Relaxed surfaces of Rb3Cr7O12 (C2/m)

Miller indices refer to the conventional cell with roughly a = 17.7 Å, b = 3.0 Å, c = 9.9 Å, beta = 95.5°. A slab's termination, or an adsorbate's site, needn't be the most stable one. Unless it was free, the lattice is the bulk crystal's, which may come from another functional.

A (001) slab with H added as an adsorbate (14 Cr, 1 H, 24 O and 6 Rb atoms, net moment 19 μB), relaxed in RPBE with the first 29 atoms held:
45
Lattice="6.148 0 0 -1.537 8.954 0 0 0 25.9973" pbc="T T F"
Rb 4.615 8.707 6.304
O 0 4.525 7.659
O 3.075 4.529 7.664
O -0.003 7.102 7.724
O 3.078 7.104 7.723
Cr 1.537 5.714 7.881
Cr 4.611 5.663 7.917
Rb 4.602 2.411 8.972
Rb 1.542 2.465 8.953
Cr 0.006 7.625 9.592
Cr 3.069 7.624 9.592
O 4.611 8.867 9.642
O 1.537 8.864 9.698
O 1.537 6.114 9.824
O 4.611 6.111 9.837
O -0.001 3.674 11.056
O 3.075 3.674 11.054
Cr 0 5.638 11.243
Cr 3.074 5.638 11.242
O -0.001 7.646 11.63
O 3.075 7.646 11.629
Cr 0.001 0.003 11.741
Cr 1.536 8.951 11.756
O 1.538 1.308 11.868
O 4.61 1.308 11.868
Cr 1.537 3.316 12.254
Cr 4.611 3.316 12.255
O 1.538 5.28 12.442
O 4.61 5.279 12.443
O -0.01 2.858 13.652
O 3.08 2.852 13.683
O -0.012 0.102 13.795
O 3.066 0.1 13.84
Cr 1.508 1.335 13.885
Cr 4.609 1.376 13.907
Rb 3.129 6.748 14.417
Rb 0.062 6.261 14.584
Cr 2.912 3.186 15.665
O 1.512 1.754 15.807
O 4.53 1.836 15.816
Cr -0.011 3.068 15.974
O 4.532 4.521 16.096
O 1.539 4.293 16.19
H 4.411 4.739 17.035
Rb 3.079 0.276 17.369

A (001) slab with H added as an adsorbate (14 Cr, 1 H, 24 O and 6 Rb atoms, net moment 17 μB), relaxed in RPBE with the first 29 atoms held:
45
Lattice="6.148 0 0 -1.537 8.954 0 0 0 25.9973" pbc="T T F"
Rb 4.615 8.707 6.304
O 0 4.525 7.659
O 3.075 4.529 7.664
O -0.003 7.102 7.724
O 3.078 7.104 7.723
Cr 1.537 5.714 7.881
Cr 4.611 5.663 7.917
Rb 4.602 2.411 8.972
Rb 1.542 2.465 8.953
Cr 0.006 7.625 9.592
Cr 3.069 7.624 9.592
O 4.611 8.867 9.642
O 1.537 8.864 9.698
O 1.537 6.114 9.824
O 4.611 6.111 9.837
O -0.001 3.674 11.056
O 3.075 3.674 11.054
Cr 0 5.638 11.243
Cr 3.074 5.638 11.242
O -0.001 7.646 11.63
O 3.075 7.646 11.629
Cr 0.001 0.003 11.741
Cr 1.536 8.951 11.756
O 1.538 1.308 11.868
O 4.61 1.308 11.868
Cr 1.537 3.316 12.254
Cr 4.611 3.316 12.255
O 1.538 5.28 12.442
O 4.61 5.279 12.443
O -0.001 2.836 13.669
O 3.075 2.837 13.651
O 0 0.083 13.789
O 3.074 0.091 13.811
Cr 1.518 1.319 13.898
Cr 4.631 1.333 13.896
Rb -0.002 6.337 14.635
Rb 3.076 6.752 14.566
Cr 3.071 3.317 15.505
O 1.567 1.831 15.768
O 4.58 1.824 15.769
Cr -0.003 3.099 15.932
O 1.598 4.34 15.909
O 4.548 4.333 15.911
H 0 2.932 17.612
Rb 3.063 1.209 17.935

A (001) slab (14 Cr, 24 O and 6 Rb atoms, net moment 18 μB), relaxed in RPBE with the first 29 atoms held:
44
Lattice="6.148 0 0 -1.537 8.954 0 0 0 25.9973" pbc="T T F"
Rb 4.615 8.707 6.304
O 0 4.525 7.659
O 3.075 4.529 7.664
O -0.003 7.102 7.724
O 3.078 7.104 7.723
Cr 1.537 5.714 7.881
Cr 4.611 5.663 7.917
Rb 4.602 2.411 8.972
Rb 1.542 2.465 8.953
Cr 0.006 7.625 9.592
Cr 3.069 7.624 9.592
O 4.611 8.867 9.642
O 1.537 8.864 9.698
O 1.537 6.114 9.824
O 4.611 6.111 9.837
O -0.001 3.674 11.056
O 3.075 3.674 11.054
Cr 0 5.638 11.243
Cr 3.074 5.638 11.242
O -0.001 7.646 11.63
O 3.075 7.646 11.629
Cr 0.001 0.003 11.741
Cr 1.536 8.951 11.756
O 1.538 1.308 11.868
O 4.61 1.308 11.868
Cr 1.537 3.316 12.254
Cr 4.611 3.316 12.255
O 1.538 5.28 12.442
O 4.61 5.279 12.443
O 0 2.838 13.672
O 3.073 2.841 13.66
O -0.001 0.089 13.799
O 3.073 0.086 13.856
Cr 1.53 1.328 13.905
Cr 4.616 1.329 13.905
Rb -0.005 6.494 14.545
Rb 3.082 6.544 14.522
Cr -0.005 3.24 15.613
Cr 3.071 3.295 15.577
O 1.537 1.855 15.773
O 4.606 1.853 15.773
O 1.536 4.433 15.833
O 4.607 4.429 15.829
Rb 3.068 0.254 17.195
